Relaxed crystal structures

ScC (Pnma), relaxed in PBEsol:
{"group": "Pnma", "cell": {"a": 5.936, "b": 4.67, "c": 7.004}, "sites": [["Sc", "4c", 0.0661, 0.25, 0.1455], ["Sc", "4c", 0.109, 0.25, 0.5956], ["C", "8d", 0.2477, 0.0857, 0.8778]]}
